Relaxed structures from a DFT study of interstitial Li at the double Shockley stacking fault (6,2) on (0001) in SiC (P63mc); 4H polytype

They can include metastable forms, forms that only their symmetry keeps from distorting, and reference structures, such as a clean host or a free molecule. Many lattices were held, and may come from another functional. Learned potentials proposed many of the starting structures, and made any amorphous part.

A periodic cell with the fault and a point defect at one site (144 C, 1 Li and 144 Si atoms, charge +1), relaxed in r2SCAN:
289
Lattice="9.2277 -5.3276 0 0 10.6552 0 -1.538 0.8879 30.1994" pbc="T T T"
Si 4.614 -2.662 0.005
Si 7.69 -2.662 0.005
Si 0.001 0.002 0.004
Si 3.076 0.002 0.005
Si 6.152 0.002 0.004
Si 1.539 2.665 0.005
Si 4.614 2.665 0.005
Si 7.69 2.665 0.005
Si 0.001 5.329 0.005
Si 3.076 5.329 0.004
Si 6.152 5.329 0.005
Si 1.538 7.993 0.005
C 4.615 -2.663 1.893
C 7.691 -2.663 1.893
C 0.001 0.001 1.892
C 3.077 0.001 1.893
C 6.153 0.001 1.892
C 1.539 2.665 1.893
C 4.615 2.665 1.893
C 7.691 2.665 1.893
C 0.001 5.329 1.893
C 3.077 5.329 1.892
C 6.153 5.329 1.893
C 1.539 7.993 1.893
Si 7.691 -4.439 2.519
Si 3.077 -1.775 2.52
Si 6.153 -1.775 2.519
Si 1.539 0.889 2.52
Si 4.615 0.889 2.519
Si 7.691 0.889 2.519
Si 0.001 3.553 2.52
Si 3.077 3.553 2.52
Si 6.153 3.553 2.52
Si 1.539 6.217 2.519
Si 4.615 6.217 2.519
Si 0.001 8.881 2.519
C 7.691 -4.44 4.415
C 3.077 -1.775 4.415
C 6.154 -1.775 4.415
C 1.539 0.888 4.416
C 4.616 0.888 4.416
C 7.691 0.888 4.415
C 0.002 3.552 4.416
C 3.077 3.553 4.416
C 6.153 3.552 4.416
C 1.54 6.217 4.415
C 4.615 6.217 4.415
C 0.001 8.88 4.415
Si 4.616 -2.663 5.032
Si 7.691 -2.664 5.032
Si 0.001 0 5.033
Si 3.077 0.001 5.033
Si 6.154 0 5.033
Si 1.539 2.664 5.033
Si 4.615 2.664 5.033
Si 7.691 2.663 5.032
Si 0.002 5.328 5.032
Si 3.077 5.329 5.033
Si 6.152 5.328 5.032
Si 1.539 7.993 5.032
C 4.616 -2.663 6.924
C 7.691 -2.666 6.924
C 3.077 0 6.926
C 6.154 -0.001 6.926
C 1.539 2.664 6.926
C 4.615 2.664 6.926
C 7.69 2.662 6.924
C 0.003 5.328 6.924
C 3.077 5.329 6.926
C 6.151 5.328 6.924
C 1.538 7.993 6.924
C 0 10.654 6.926
Si 6.153 -3.552 7.549
Si 1.539 -0.888 7.548
Si 4.615 -0.888 7.548
Si 7.695 -0.89 7.545
Si 0.001 1.776 7.548
Si 3.077 1.776 7.549
Si 6.152 1.775 7.548
Si 1.539 4.439 7.548
Si 4.614 4.439 7.548
Si 7.686 4.437 7.545
Si 0.001 7.103 7.549
Si 3.077 7.108 7.545
C 6.152 -3.552 9.449
C 1.536 -0.886 9.45
C 4.616 -0.886 9.45
C 7.7 -0.894 9.442
C 0.001 1.773 9.45
C 3.076 1.775 9.448
C 6.151 1.773 9.45
C 1.541 4.44 9.45
C 4.611 4.44 9.45
C 7.679 4.433 9.441
C 0 7.103 9.449
C 3.076 7.115 9.442
Si 6.167 -0.009 10.042
Si 3.076 5.344 10.043
Si -0.015 10.646 10.042
Si 4.616 -2.661 10.067
Si 7.692 -2.668 10.067
Si 3.076 0.002 10.065
Si 1.541 2.662 10.065
Si 4.611 2.662 10.065
Si 7.688 2.659 10.067
Si 0.004 5.327 10.067
Si 6.148 5.327 10.067
Si 1.536 7.994 10.067
C 6.214 -0.037 11.936
C 3.076 5.395 11.937
C -0.062 10.618 11.936
C 4.619 -2.652 11.96
C 7.699 -2.676 11.96
C 3.076 0.012 11.97
C 1.55 2.655 11.97
C 4.602 2.655 11.97
C 7.68 2.651 11.96
C 0.014 5.324 11.96
C 6.137 5.323 11.96
C 1.533 8.003 11.96
Si 1.414 0.815 12.539
Si 4.737 0.815 12.539
Si 3.076 3.689 12.54
Si 3.076 -1.775 12.596
Si 6.168 -1.799 12.593
Si 7.717 0.883 12.593
Si 0.002 3.549 12.596
Si 6.149 3.549 12.595
Si 1.528 6.238 12.593
Si 4.624 6.238 12.593
Si 7.663 6.211 12.593
Si -0.016 8.856 12.593
Li 3.074 1.767 13.225
C 6.153 -1.777 14.478
C 1.548 0.892 14.471
C 4.604 0.892 14.471
C 7.689 0.885 14.478
C 3.076 3.538 14.471
C -0.001 3.551 14.48
C 6.153 3.551 14.48
C 1.539 6.214 14.478
C 4.613 6.214 14.478
C 7.69 6.213 14.478
C -0.001 8.879 14.478
C 3.076 8.877 14.48
Si 4.612 -0.894 15.112
Si 7.69 -0.889 15.114
Si -0.003 1.778 15.112
Si 6.155 1.778 15.112
Si 1.533 4.439 15.112
Si 4.619 4.439 15.113
Si 7.69 4.438 15.114
Si 0 7.102 15.114
Si 3.076 7.102 15.114
Si 6.152 7.102 15.114
Si 1.54 9.761 15.112
Si 3.076 1.775 15.263
C 1.539 -0.888 16.996
C 4.613 -0.888 16.996
C 7.689 -0.889 16.995
C 0.002 1.775 16.996
C 6.15 1.775 16.996
C 1.539 4.437 16.997
C 4.613 4.437 16.997
C 7.691 4.439 16.995
C 0 7.102 16.995
C 3.076 7.101 16.995
C 6.152 7.102 16.995
C 3.076 1.774 17.072
Si 7.688 -2.664 17.63
Si 6.153 -0.002 17.631
Si 7.692 2.664 17.63
Si -0.002 5.327 17.63
Si 3.076 5.327 17.631
Si 6.154 5.327 17.63
Si 1.538 7.988 17.63
Si 4.614 7.988 17.63
Si 0 10.654 17.631
Si 3.076 -0.021 17.654
Si 1.521 2.672 17.654
Si 4.631 2.672 17.654
C 7.689 -2.664 19.511
C 0 0 19.512
C 3.076 -0.005 19.525
C 6.151 0 19.512
C 1.534 2.666 19.525
C 4.618 2.665 19.525
C 7.69 2.664 19.511
C -0.001 5.327 19.511
C 3.076 5.327 19.512
C 6.152 5.327 19.511
C 1.538 7.99 19.511
C 4.613 7.99 19.511
Si 7.69 -4.44 20.144
Si 6.151 -1.777 20.144
Si 1.535 0.886 20.15
Si 4.616 0.886 20.15
Si 7.689 0.888 20.144
Si -0.005 3.554 20.15
Si 3.076 3.554 20.15
Si 6.156 3.554 20.15
Si 1.537 6.215 20.144
Si 4.614 6.215 20.143
Si 0 8.879 20.144
Si 3.076 8.874 20.15
C 7.69 -4.439 22.025
C 6.151 -1.775 22.025
C 1.537 0.888 22.028
C 4.614 0.888 22.028
C 7.689 0.889 22.025
C -0.002 3.553 22.028
C 3.075 3.553 22.028
C 6.153 3.553 22.028
C 1.537 6.216 22.025
C 4.614 6.216 22.025
C 0 8.88 22.025
C 3.075 8.878 22.028
Si 6.151 -3.551 22.66
Si 1.537 -0.888 22.662
Si 4.613 -0.888 22.662
Si 7.688 -0.887 22.662
Si -0.001 1.777 22.662
Si 3.075 1.776 22.662
Si 6.152 1.777 22.662
Si 1.537 4.441 22.662
Si 4.614 4.441 22.662
Si 7.691 4.441 22.662
Si -0.001 7.104 22.66
Si 3.075 7.102 22.662
C 6.151 -3.551 24.549
C 1.537 -0.887 24.55
C 4.613 -0.887 24.55
C 7.688 -0.886 24.549
C -0.001 1.777 24.55
C 3.075 1.777 24.55
C 6.151 1.777 24.55
C 1.537 4.441 24.55
C 4.613 4.441 24.55
C 7.69 4.441 24.55
C -0.001 7.105 24.549
C 3.075 7.104 24.549
Si 7.689 -4.438 25.176
Si 3.075 -1.775 25.175
Si 6.151 -1.775 25.176
Si 1.537 0.889 25.176
Si 4.613 0.889 25.176
Si 7.689 0.889 25.176
Si -0.001 3.553 25.176
Si 3.075 3.553 25.176
Si 6.151 3.553 25.176
Si 1.537 6.217 25.176
Si 4.613 6.217 25.176
Si -0.001 8.88 25.176
C 7.689 -4.438 27.059
C 3.076 -1.774 27.059
C 6.152 -1.774 27.059
C 1.538 0.89 27.059
C 4.614 0.89 27.059
C 7.69 0.89 27.059
C 0 3.553 27.059
C 3.076 3.553 27.059
C 6.152 3.553 27.059
C 1.538 6.217 27.059
C 4.614 6.217 27.059
C 0 8.881 27.059
Si 4.614 -2.662 27.69
Si 7.69 -2.662 27.69
Si 0 0.002 27.69
Si 3.076 0.001 27.69
Si 6.152 0.002 27.69
Si 1.538 2.665 27.69
Si 4.614 2.665 27.69
Si 7.69 2.665 27.691
Si 0 5.329 27.69
Si 3.076 5.329 27.69
Si 6.152 5.329 27.69
Si 1.538 7.993 27.69
C 4.614 -2.662 29.582
C 7.69 -2.662 29.582
C 0.001 0.002 29.582
C 3.076 0.002 29.582
C 6.152 0.002 29.582
C 1.538 2.665 29.582
C 4.614 2.666 29.582
C 7.69 2.665 29.582
C 0 5.329 29.582
C 3.076 5.329 29.582
C 6.152 5.329 29.582
C 1.538 7.993 29.582

A periodic cell with the fault and a point defect at one site (144 C, 1 Li and 144 Si atoms, charge +1), relaxed in r2SCAN:
289
Lattice="9.2277 -5.3276 0 0 10.6552 0 -1.538 0.8879 30.1994" pbc="T T T"
Si 4.615 -2.665 0.011
Si 7.691 -2.665 0.012
Si 0.001 -0.001 0.011
Si 3.077 -0.001 0.011
Si 6.153 -0.001 0.011
Si 1.539 2.663 0.011
Si 4.615 2.663 0.011
Si 7.691 2.663 0.011
Si 0.001 5.327 0.012
Si 3.077 5.327 0.012
Si 6.153 5.327 0.012
Si 1.539 7.991 0.011
C 4.615 -2.665 1.895
C 7.691 -2.665 1.895
C 0.001 -0.001 1.895
C 3.077 -0.001 1.895
C 6.153 -0.001 1.895
C 1.539 2.663 1.895
C 4.615 2.663 1.895
C 7.691 2.663 1.895
C 0.001 5.327 1.895
C 3.077 5.327 1.895
C 6.153 5.327 1.895
C 1.539 7.99 1.895
Si 7.691 -4.441 2.526
Si 3.077 -1.777 2.526
Si 6.153 -1.777 2.526
Si 1.539 0.887 2.526
Si 4.615 0.887 2.526
Si 7.691 0.887 2.526
Si 0.002 3.551 2.526
Si 3.077 3.551 2.526
Si 6.153 3.551 2.526
Si 1.539 6.215 2.526
Si 4.615 6.215 2.526
Si 0.001 8.878 2.526
C 7.691 -4.441 4.418
C 3.078 -1.777 4.417
C 6.154 -1.777 4.418
C 1.54 0.887 4.417
C 4.616 0.887 4.417
C 7.692 0.887 4.418
C 0.002 3.551 4.417
C 3.078 3.551 4.417
C 6.154 3.551 4.418
C 1.54 6.214 4.418
C 4.616 6.215 4.418
C 0.002 8.878 4.417
Si 4.616 -2.665 5.04
Si 7.691 -2.665 5.039
Si 0.002 -0.001 5.039
Si 3.078 -0.001 5.039
Si 6.153 -0.001 5.039
Si 1.54 2.663 5.039
Si 4.616 2.663 5.039
Si 7.691 2.663 5.04
Si 0.002 5.327 5.04
Si 3.078 5.327 5.04
Si 6.153 5.327 5.04
Si 1.54 7.99 5.039
C 4.615 -2.664 6.927
C 7.691 -2.664 6.927
C 0.001 -0.001 6.927
C 3.077 -0.001 6.927
C 6.153 -0.001 6.927
C 1.539 2.663 6.927
C 4.615 2.663 6.927
C 7.691 2.663 6.927
C 0.001 5.327 6.928
C 3.077 5.327 6.927
C 6.153 5.327 6.928
C 1.539 7.991 6.927
Si 6.153 -3.552 7.554
Si 1.539 -0.888 7.553
Si 4.615 -0.889 7.554
Si 7.691 -0.889 7.554
Si 0.001 1.775 7.554
Si 3.077 1.775 7.553
Si 6.153 1.775 7.554
Si 1.539 4.439 7.554
Si 4.615 4.439 7.554
Si 7.691 4.439 7.554
Si 0.001 7.103 7.554
Si 3.077 7.103 7.554
C 1.538 -0.887 9.449
C 0.001 1.776 9.449
C 3.076 1.776 9.449
C 6.152 -3.552 9.45
C 4.614 -0.888 9.45
C 7.69 -0.888 9.45
C 6.152 1.776 9.45
C 1.538 4.44 9.45
C 4.614 4.44 9.45
C 7.69 4.44 9.45
C 0 7.103 9.45
C 3.076 7.103 9.45
Si 4.614 -2.664 10.068
Si 7.691 -2.664 10.066
Si 0 0 10.067
Si 3.076 0 10.067
Si 6.152 0 10.068
Si 1.538 2.664 10.067
Si 4.613 2.663 10.066
Si 7.69 2.664 10.068
Si 0 5.327 10.068
Si 3.076 5.328 10.068
Si 6.152 5.328 10.068
Si 1.538 7.993 10.066
C 4.615 -2.664 11.961
C 7.693 -2.665 11.958
C 0.001 0 11.96
C 3.076 0 11.96
C 6.153 0 11.961
C 1.539 2.664 11.96
C 4.612 2.663 11.958
C 7.69 2.664 11.961
C 0.001 5.328 11.961
C 3.076 5.328 11.961
C 6.152 5.327 11.961
C 1.538 7.994 11.958
Si 7.691 -4.44 12.578
Si 3.076 -1.775 12.578
Si 6.156 -1.778 12.575
Si 1.539 0.888 12.578
Si 4.614 0.888 12.578
Si 7.69 0.888 12.581
Si 6.149 3.55 12.575
Si 0.001 3.551 12.578
Si 3.076 3.551 12.578
Si 1.538 6.22 12.575
Si 4.614 6.216 12.581
Si 0.001 8.88 12.578
C 3.079 -1.774 14.475
C 6.163 -1.782 14.467
C 1.539 0.888 14.473
C 4.614 0.885 14.475
C 7.691 0.888 14.476
C 6.143 3.546 14.468
C 0.004 3.552 14.476
C 3.074 3.552 14.475
C 1.539 6.227 14.467
C 4.615 6.215 14.476
C 7.692 6.213 14.476
C -0.001 8.882 14.475
Si 1.539 -0.885 15.092
Si 4.63 -0.896 15.071
Si 7.695 -0.887 15.095
Si 0.004 1.774 15.092
Si 3.074 1.774 15.092
Si 6.151 1.772 15.095
Si 4.611 4.44 15.095
Si 7.676 4.431 15.071
Si 1.539 4.457 15.07
Si -0.001 7.107 15.095
Si 3.079 7.107 15.095
Si 6.155 7.1 15.095
C 1.54 -0.874 16.998
C 4.676 -0.923 16.965
C 7.705 -0.891 16.989
C 0.014 1.769 16.999
C 3.065 1.769 16.999
C 6.144 1.765 16.989
C 4.601 4.437 16.989
C 7.63 4.405 16.965
C 1.539 4.512 16.964
C -0.004 7.117 16.989
C 3.082 7.117 16.989
C 6.163 7.093 16.989
Si 7.694 -2.665 17.624
Si 3.199 -0.071 17.567
Si 6.18 -0.003 17.621
Si 7.675 2.643 17.622
Si 4.613 2.663 17.624
Si 1.539 2.807 17.567
Si 6.127 5.325 17.621
Si -0.009 5.353 17.621
Si 3.088 5.353 17.621
Si 1.539 7.994 17.624
Si 4.631 7.97 17.621
Si -0.12 10.585 17.568
Li 1.542 0.894 18.253
C 4.616 -2.663 19.506
C 7.69 -2.664 19.508
C 0.011 0.006 19.499
C 3.067 0.006 19.499
C 6.153 -0.001 19.506
C 1.539 2.652 19.499
C 4.616 2.664 19.508
C 7.69 2.665 19.506
C 0.002 5.328 19.506
C 3.076 5.328 19.506
C 6.153 5.327 19.506
C 1.539 7.991 19.508
Si 7.688 -4.436 20.141
Si 6.153 -1.776 20.142
Si 4.618 0.892 20.14
Si 7.691 0.888 20.142
Si -0.004 3.552 20.141
Si 3.082 3.552 20.14
Si 6.153 3.552 20.142
Si 1.539 6.215 20.142
Si 4.615 6.215 20.142
Si 0.003 8.875 20.14
Si 3.075 8.875 20.14
Si 1.539 0.887 20.29
C 7.692 -4.44 22.024
C 3.076 -1.774 22.024
C 6.152 -1.775 22.023
C 4.613 0.888 22.024
C 7.69 0.888 22.022
C 0.002 3.55 22.024
C 3.076 3.55 22.024
C 6.153 3.552 22.023
C 1.539 6.215 22.023
C 4.614 6.216 22.022
C 0.002 8.881 22.024
C 1.539 0.888 22.098
Si 6.151 -3.551 22.662
Si 4.615 -0.888 22.664
Si 7.689 -0.887 22.662
Si -0.016 1.785 22.686
Si 3.093 1.786 22.686
Si 6.154 1.777 22.662
Si 1.539 4.441 22.664
Si 4.616 4.441 22.662
Si 7.69 4.439 22.664
Si 0 7.102 22.662
Si 3.077 7.102 22.662
Si 1.538 9.748 22.686
C 6.152 -3.552 24.548
C 7.69 -0.888 24.548
C 6.152 1.776 24.548
C 1.538 4.439 24.55
C 4.614 4.44 24.548
C 0 7.103 24.548
C 3.076 7.103 24.548
C 4.614 -0.888 24.55
C -0.003 1.778 24.562
C 3.08 1.778 24.562
C 7.69 4.44 24.55
C 1.538 9.763 24.561
Si 3.079 -1.778 25.185
Si 6.152 -1.776 25.18
Si 1.538 0.888 25.186
Si 4.618 0.887 25.185
Si 7.69 0.888 25.179
Si -0.001 3.555 25.185
Si 3.077 3.555 25.185
Si 6.152 3.552 25.18
Si 1.538 6.216 25.18
Si 4.614 6.216 25.179
Si 7.686 6.215 25.185
Si -0.002 8.877 25.185
C 3.078 -1.777 27.063
C 6.153 -1.776 27.06
C 1.539 0.888 27.063
C 4.616 0.887 27.063
C 7.69 0.888 27.06
C 0.001 3.553 27.063
C 3.077 3.553 27.063
C 6.152 3.551 27.06
C 1.538 6.216 27.06
C 4.614 6.215 27.06
C 7.689 6.215 27.063
C 0 8.879 27.063
Si 4.615 -2.665 27.697
Si 7.69 -2.664 27.697
Si 0 -0.001 27.698
Si 3.077 -0.001 27.698
Si 6.153 -0.001 27.697
Si 1.539 2.664 27.698
Si 4.615 2.664 27.697
Si 7.69 2.663 27.697
Si 0.001 5.329 27.697
Si 3.077 5.328 27.697
Si 6.151 5.327 27.697
Si 1.539 7.991 27.697
C 4.615 -2.665 29.585
C 7.691 -2.664 29.584
C 0.001 -0.001 29.585
C 3.077 -0.001 29.585
C 6.153 -0.001 29.585
C 1.539 2.663 29.585
C 4.615 2.663 29.584
C 7.69 2.663 29.584
C 0.001 5.328 29.585
C 3.077 5.328 29.585
C 6.152 5.327 29.585
C 1.539 7.991 29.584

A periodic cell with the fault and a point defect at one site (144 C, 1 Li and 144 Si atoms, charge +1), relaxed in r2SCAN:
289
Lattice="9.2277 -5.3276 0 0 10.6552 0 -1.538 0.8879 30.1994" pbc="T T T"
C 4.616 -2.659 1.889
C 7.694 -2.673 1.889
C 3.075 0.005 1.898
C 6.19 -0.025 1.869
C 1.545 2.656 1.899
C 4.606 2.657 1.899
C 7.684 2.655 1.889
C 0.007 5.323 1.889
C 6.144 5.323 1.889
C 3.075 5.37 1.869
C 1.535 7.996 1.889
C -0.039 10.63 1.869
Si 6.16 -1.792 2.522
Si 1.46 0.84 2.465
Si 4.689 0.841 2.466
Si 7.705 0.884 2.522
Si -0.003 3.55 2.525
Si 6.154 3.55 2.524
Si 3.076 3.638 2.465
Si 1.53 6.227 2.522
Si 4.621 6.227 2.522
Si 7.673 6.212 2.522
Si -0.009 8.863 2.522
Si 3.076 8.874 2.525
Li 3.071 1.775 3.623
C 7.692 -4.44 4.415
C 6.146 -1.778 4.415
C 1.533 0.883 4.41
C 4.616 0.884 4.41
C 7.686 0.888 4.415
C -0.016 3.558 4.418
C 3.075 3.553 4.41
C 6.166 3.557 4.418
C 1.536 6.209 4.415
C 4.614 6.209 4.415
C 0.004 8.877 4.415
C 3.075 8.86 4.418
Si 7.68 -2.666 5.05
Si 3.075 -0.058 5.085
Si 6.156 -0.006 5.05
Si 1.488 2.689 5.086
Si 4.661 2.689 5.085
Si 7.697 2.662 5.05
Si -0.006 5.332 5.05
Si 3.075 5.331 5.051
Si 6.156 5.331 5.05
Si 1.535 7.981 5.05
Si 4.616 7.981 5.05
Si -0.006 10.649 5.051
C 7.687 -2.667 6.931
C 3.074 -0.007 6.943
C 6.149 -0.002 6.93
C 1.533 2.663 6.944
C 4.616 2.663 6.943
C 7.69 2.661 6.931
C -0.002 5.326 6.931
C 3.074 5.323 6.93
C 6.151 5.326 6.931
C 1.536 7.987 6.931
C 4.613 7.987 6.931
C 0 10.653 6.93
Si 4.617 -0.896 7.576
Si 7.689 -0.891 7.57
Si -0.008 1.771 7.576
Si 3.074 1.773 7.574
Si 6.157 1.771 7.576
Si 1.535 4.444 7.576
Si 4.614 4.444 7.576
Si 7.688 4.437 7.57
Si -0.001 7.101 7.572
Si 3.074 7.101 7.57
Si 6.15 7.101 7.572
Si 1.531 9.759 7.576
C 4.613 -0.892 9.459
C 7.688 -0.891 9.456
C -0.003 1.772 9.459
C 3.074 1.773 9.456
C 6.151 1.772 9.459
C 1.536 4.438 9.459
C 4.612 4.438 9.459
C 7.688 4.436 9.456
C -0.001 7.1 9.457
C 3.074 7.1 9.456
C 6.15 7.1 9.457
C 1.535 9.764 9.458
Si 7.687 -2.667 10.089
Si 3.074 -0.004 10.089
Si 6.151 -0.004 10.09
Si 1.536 2.661 10.089
Si 4.613 2.661 10.089
Si 7.689 2.661 10.089
Si -0.002 5.325 10.089
Si 3.074 5.326 10.09
Si 6.151 5.325 10.089
Si 1.536 7.987 10.089
Si 4.612 7.987 10.089
Si -0.002 10.651 10.09
C 7.689 -2.667 11.969
C 3.075 -0.004 11.968
C 6.151 -0.004 11.969
C 1.537 2.66 11.968
C 4.613 2.66 11.968
C 7.69 2.66 11.969
C -0.001 5.324 11.969
C 3.075 5.324 11.969
C 6.152 5.324 11.969
C 1.538 7.987 11.969
C 4.613 7.987 11.969
C -0.001 10.651 11.969
Si 6.151 -1.78 12.6
Si 1.537 0.884 12.6
Si 4.613 0.884 12.599
Si 7.689 0.884 12.6
Si -0.001 3.548 12.599
Si 3.075 3.548 12.6
Si 6.152 3.548 12.599
Si 1.537 6.212 12.6
Si 4.614 6.212 12.6
Si 7.689 6.212 12.6
Si 0 8.875 12.6
Si 3.076 8.875 12.599
C 6.152 -1.78 14.482
C 1.538 0.884 14.482
C 4.614 0.884 14.482
C 7.69 0.884 14.482
C 0 3.548 14.482
C 3.076 3.548 14.482
C 6.152 3.548 14.482
C 1.538 6.212 14.482
C 4.614 6.212 14.482
C 7.69 6.212 14.482
C 0 8.875 14.482
C 3.076 8.875 14.482
Si 4.614 -0.892 15.111
Si 7.69 -0.892 15.111
Si 0 1.772 15.111
Si 3.076 1.772 15.11
Si 6.152 1.772 15.11
Si 1.538 4.436 15.111
Si 4.614 4.436 15.11
Si 7.69 4.436 15.111
Si 0 7.1 15.111
Si 3.076 7.099 15.11
Si 6.152 7.1 15.111
Si 1.538 9.763 15.111
C 4.614 -0.892 16.995
C 7.69 -0.892 16.995
C 0.001 1.772 16.995
C 3.077 1.772 16.995
C 6.153 1.772 16.995
C 1.539 4.436 16.995
C 4.615 4.436 16.995
C 7.691 4.436 16.995
C 0.001 7.1 16.995
C 3.077 7.1 16.995
C 6.152 7.1 16.995
C 1.539 9.764 16.995
Si 7.69 -2.668 17.622
Si 3.077 -0.004 17.622
Si 6.152 -0.004 17.621
Si 1.539 2.66 17.622
Si 4.615 2.66 17.622
Si 7.691 2.66 17.622
Si 0.001 5.324 17.621
Si 3.077 5.324 17.621
Si 6.153 5.324 17.622
Si 1.539 7.988 17.622
Si 4.615 7.988 17.622
Si 0.001 10.652 17.622
C 7.691 -2.667 19.509
C 3.077 -0.003 19.509
C 6.153 -0.003 19.508
C 1.539 2.661 19.508
C 4.615 2.661 19.508
C 7.691 2.661 19.509
C 0.001 5.324 19.508
C 3.077 5.325 19.508
C 6.153 5.325 19.509
C 1.539 7.988 19.508
C 4.615 7.988 19.509
C 0.001 10.652 19.509
Si 6.153 -1.779 20.132
Si 1.539 0.885 20.133
Si 4.615 0.885 20.132
Si 7.691 0.885 20.132
Si 0.001 3.549 20.132
Si 3.077 3.549 20.132
Si 6.153 3.549 20.133
Si 1.539 6.212 20.132
Si 4.615 6.212 20.132
Si 7.691 6.212 20.133
Si 0.001 8.876 20.133
Si 3.077 8.876 20.132
C 6.153 -1.779 22.021
C 1.539 0.885 22.021
C 4.615 0.885 22.021
C 7.691 0.885 22.021
C 0.001 3.549 22.021
C 3.077 3.549 22.021
C 6.152 3.549 22.021
C 1.539 6.212 22.021
C 4.614 6.212 22.021
C 7.69 6.213 22.021
C 0.001 8.876 22.021
C 3.077 8.876 22.021
Si 4.615 -0.891 22.648
Si 7.69 -0.891 22.648
Si 0.001 1.773 22.648
Si 3.077 1.773 22.648
Si 6.153 1.773 22.647
Si 1.539 4.437 22.648
Si 4.614 4.437 22.648
Si 7.69 4.437 22.648
Si 0.001 7.101 22.648
Si 3.076 7.101 22.648
Si 6.152 7.1 22.648
Si 1.539 9.764 22.648
C 4.615 -0.89 24.543
C 7.69 -0.89 24.544
C 0 1.774 24.544
C 3.076 1.774 24.544
C 6.152 1.773 24.543
C 1.538 4.438 24.544
C 4.614 4.438 24.544
C 7.689 4.437 24.543
C 0.001 7.101 24.544
C 3.076 7.102 24.543
C 6.152 7.101 24.544
C 1.538 9.765 24.544
Si 6.152 -1.778 25.161
Si 1.538 0.886 25.161
Si 4.614 0.886 25.162
Si 7.69 0.886 25.161
Si 0 3.55 25.161
Si 3.076 3.55 25.162
Si 6.152 3.549 25.161
Si 1.538 6.214 25.162
Si 4.613 6.214 25.161
Si 7.69 6.213 25.162
Si 0 8.878 25.161
Si 3.077 8.878 25.161
C 3.077 -1.777 27.053
C 6.152 -1.779 27.053
C 1.538 0.886 27.054
C 4.615 0.885 27.054
C 7.691 0.886 27.053
C 0 3.549 27.054
C 3.076 3.549 27.054
C 6.152 3.548 27.053
C 1.538 6.214 27.055
C 4.613 6.214 27.053
C 7.689 6.213 27.054
C -0.001 8.878 27.053
Si 7.69 -2.666 27.677
Si 3.076 -0.002 27.677
Si 6.155 -0.004 27.675
Si 1.538 2.661 27.677
Si 4.614 2.661 27.677
Si 7.69 2.661 27.678
Si 0 5.325 27.677
Si 3.076 5.325 27.677
Si 6.149 5.323 27.674
Si 1.538 7.992 27.674
Si 4.614 7.989 27.678
Si 0 10.653 27.677
C 7.69 -2.668 29.578
C 3.077 -0.002 29.578
C 6.159 -0.007 29.572
C 1.538 2.661 29.577
C 4.613 2.659 29.578
C 7.69 2.661 29.578
C 0.001 5.325 29.578
C 3.074 5.325 29.578
C 6.145 5.321 29.571
C 1.538 7.997 29.571
C 4.613 7.989 29.578
C -0.002 10.654 29.578
Si 3.077 -1.777 30.195
Si 6.153 -1.781 30.195
Si 1.538 0.887 30.19
Si 4.624 0.879 30.176
Si 0.001 3.548 30.192
Si 3.075 3.548 30.191
Si 6.151 3.547 30.195
Si -1.536 6.213 30.195
Si 1.538 6.226 30.176
Si 4.612 6.213 30.195
Si 7.679 6.207 30.176
Si -0.001 8.879 30.195
